Relaxed crystal structures

SrTa2V2O11 (Cm), relaxed in r2SCAN:
{"group": "Cm", "cell": {"a": 9.527, "b": 5.549, "c": 9.514, "beta": 109.22}, "sites": [["Sr", "2a", 0, 0, 0], ["Ta", "2a", 0.0858, 0, 0.3892], ["Ta", "2a", 0.8266, 0, 0.6119], ["V", "2a", 0.3655, 0, 0.1852], ["V", "2a", 0.5732, 0, 0.8155], ["O", "2a", 0.2313, 0, 0.2701], ["O", "2a", 0.2725, 0, 1.0066], ["O", "2a", 0.5996, 0, -0.0059], ["O", "2a", 0.746, 0, 0.7882], ["O", "2a", 0.9287, 0, 0.4705], ["O", "4b", 0.1932, 0.2504, 0.5154], ["O", "4b", 0.4742, 0.2597, 0.2267], ["O", "4b", 0.4739, 0.2594, 0.7453]]}

Sr2ScTaO6 (I4/m), relaxed in r2SCAN:
{"group": "I4/m", "cell": {"a": 5.667, "c": 8.155}, "sites": [["Sr", "4d", 0, 0.5, 0.25], ["Sc", "2a", 0, 0, 0], ["Ta", "2b", 0, 0, 0.5], ["O", "4e", 0, 0, 0.2563], ["O", "8h", 0.2097, 0.3039, 0]]}

SrTaSbO6 (P-6c2), relaxed in r2SCAN:
{"group": "P-6c2", "cell": {"a": 5.313, "c": 10.771}, "sites": [["Sr", "2b", 0, 0, 0.25], ["Ta", "2c", "1/3", "2/3", 0], ["Sb", "2e", "2/3", "1/3", 0], ["O", "12l", 0.3807, 0.0009, 0.102]]}

SrTa2O3(BO3)2 (R32), relaxed in r2SCAN:
{"group": "R32", "cell": {"a": 5.006, "c": 23.162}, "sites": [["Sr", "3a", 0, 0, 0], ["Ta", "6c", 0, 0, 0.2134], ["B", "6c", 0, 0, 0.4011], ["O", "9e", 0.3763, 0, 0.5], ["O", "18f", 0.4064, 0.4358, 0.0655]]}

SrTaAsO6 (P-6c2), relaxed in r2SCAN:
{"group": "P-6c2", "cell": {"a": 5.12, "c": 10.749}, "sites": [["Sr", "2b", 0, 0, 0.25], ["Ta", "2c", "1/3", "2/3", 0], ["As", "2e", "2/3", "1/3", 0], ["O", "12l", 0.3931, 0.0209, 0.0983]]}

SrPaTaO6 (P-6c2), relaxed in r2SCAN:
{"group": "P-6c2", "cell": {"a": 5.621, "c": 10.535}, "sites": [["Sr", "2b", 0, 0, 0.25], ["Ta", "2c", "1/3", "2/3", 0], ["Pa", "2e", "2/3", "1/3", 0], ["O", "12l", 0.3592, -0.0233, 0.1029]]}
